Relaxed structures from a DFT study of VAl10 (Fd-3m)

They can include metastable forms and reference structures, such as a clean host or a free molecule. Learned potentials proposed many of the starting structures, and made any amorphous part.

A crystal (VAl10), relaxed in rev-vdW-DF2:
{"group": "Fd-3m", "origin": 2, "cell": {"a": 14.436}, "sites": [["Al", "16c", 0, 0, 0], ["Al", "48f", 0.0154, 0.375, 0.875], ["Al", "96g", 0.0601, 0.0601, 0.3224], ["V", "16d", 0, 0, 0.5]]}
